Relaxed crystal structures

La5Pb3P (P63/mcm), relaxed in r2SCAN:
{"group": "P6_3/mcm", "cell": {"a": 9.646, "c": 7.359}, "sites": [["La", "4d", "1/3", "2/3", 0], ["La", "6g", 0.2368, 0, 0.25], ["Pb", "6g", 0.5979, 0, 0.25], ["P", "2b", 0, 0, 0]]}

Y5CuPb3 (P63/mcm), relaxed in r2SCAN:
{"group": "P6_3/mcm", "cell": {"a": 9.158, "c": 6.71}, "sites": [["Y", "4d", "1/3", "2/3", 0], ["Y", "6g", 0.2519, 0, 0.25], ["Cu", "2b", 0, 0, 0], ["Pb", "6g", 0.6102, 0, 0.25]]}

La5CoPb3 (P63/mcm), relaxed in r2SCAN:
{"group": "P6_3/mcm", "cell": {"a": 9.647, "c": 7.188}, "sites": [["La", "4d", "1/3", "2/3", 0], ["La", "6g", 0.2336, 0, 0.25], ["Co", "2b", 0, 0, 0], ["Pb", "6g", 0.5955, 0, 0.25]]}

La5Pb3C (P63/mcm), relaxed in r2SCAN:
{"group": "P6_3/mcm", "cell": {"a": 9.601, "c": 7.026}, "sites": [["La", "4d", "1/3", "2/3", 0], ["La", "6g", 0.2109, 0, 0.25], ["Pb", "6g", 0.5869, 0, 0.25], ["C", "2b", 0, 0, 0]]}

La5Pb3As (P63/mcm), relaxed in r2SCAN:
{"group": "P6_3/mcm", "cell": {"a": 9.68, "c": 7.417}, "sites": [["La", "4d", "1/3", "2/3", 0], ["La", "6g", 0.2415, 0, 0.25], ["Pb", "6g", 0.5988, 0, 0.25], ["As", "2b", 0, 0, 0]]}

La5Pb3Se (P63/mcm), relaxed in r2SCAN:
{"group": "P6_3/mcm", "cell": {"a": 9.716, "c": 7.237}, "sites": [["La", "4d", "1/3", "2/3", 0], ["La", "6g", 0.2504, 0, 0.25], ["Pb", "6g", 0.6059, 0, 0.25], ["Se", "2b", 0, 0, 0]]}
